Relaxed structures: GaAs/In0.25Al0.0625Ga0.6875As0.5P0.5 on GaAs(001)

Each layer is strained to the substrate's lattice, and an alloy is one quasirandom cell.

A superlattice of the two layers (AlAs36Ga40In7P12), relaxed in r2SCAN:
96
Lattice="7.9917 0 0 0 7.9917 0 0 0 33.9127" pbc="T T T"
Ga 4.004 4.058 0.731
Ga 4.015 7.93 0.675
Ga 7.971 7.968 0.699
Ga 7.983 4.024 0.764
As 2.005 4.006 2.137
As 2.003 7.983 2.087
As 5.987 7.96 2.128
As 5.985 4.026 2.16
Ga 2.006 1.989 3.517
Ga 5.985 1.993 3.519
Ga 1.997 6.004 3.534
Ga 5.994 5.999 3.576
As 0.001 1.995 4.925
As 3.995 1.994 4.941
As 0.009 5.999 4.957
As 3.986 5.998 4.959
Ga 0.003 0.007 6.352
Ga 3.993 0.003 6.357
Ga 0.003 3.991 6.352
Ga 3.993 3.993 6.357
As 1.997 0.004 7.761
As 5.995 0.002 7.756
As 1.997 3.993 7.77
As 5.995 3.995 7.766
Ga 1.997 1.991 9.172
Ga 5.995 1.99 9.17
Ga 1.997 6.001 9.172
Ga 5.995 6.001 9.171
As 0.001 1.983 10.577
As 3.995 1.983 10.574
As 0 6.008 10.583
As 3.996 6.007 10.582
Ga 0.003 0.004 12.018
Ga 3.993 0.005 12.014
Ga 0 3.991 11.956
Ga 3.996 3.989 11.955
As 5.994 3.981 13.349
As 2 0.005 13.446
As 5.992 0.012 13.431
As 1.998 3.989 13.351
Ga 1.997 2.044 14.822
Ga 5.996 2.035 14.826
Ga 2.003 5.948 14.798
Ga 5.99 5.955 14.768
As 0.003 2.09 16.236
As 3.994 2.099 16.23
As 4.015 5.894 16.182
As 7.975 5.902 16.164
Ga 4.015 4.02 17.734
Ga 7.977 4.033 17.711
In 0.006 7.957 17.72
In 3.992 7.972 17.709
P 1.986 4.094 19.009
P 6.012 4.008 19.103
P 2.004 7.866 19.217
As 5.989 7.985 19.339
In 1.972 2.039 20.487
Ga 2.016 5.924 20.526
Ga 6.016 2.11 20.561
Ga 5.972 5.882 20.593
P 3.974 5.857 21.876
As 4.065 2.113 21.977
As 0.017 5.954 21.987
As 7.923 2.014 22.073
In 4.005 7.912 23.349
Ga 3.953 4.061 23.393
Ga 7.978 7.961 23.429
Ga 0.043 4.007 23.456
P 2.016 4.007 24.772
As 5.977 4.025 24.778
As 1.928 7.978 24.909
As 6.06 7.969 24.928
Al 2.034 2.097 26.183
Ga 5.957 2.06 26.228
Ga 1.986 5.889 26.217
Ga 6.006 5.935 26.266
P 3.981 2.121 27.547
P 3.994 5.889 27.521
As 0.015 2.13 27.582
P 0.001 5.864 27.551
In 3.971 7.985 28.93
Ga 4.006 4.028 28.978
In 0.026 7.931 28.985
Ga 7.98 4.069 29.063
P 2.022 4.106 30.318
P 5.969 4.028 30.394
P 2.019 7.877 30.487
As 5.975 0.003 30.554
In 2.001 2.038 31.773
Ga 5.986 2.098 31.809
Ga 2.06 5.948 31.817
Ga 5.935 5.926 31.853
As 0.007 5.961 33.197
P 3.991 5.962 33.225
As 4.078 2.028 33.299
As 7.905 2.033 33.29
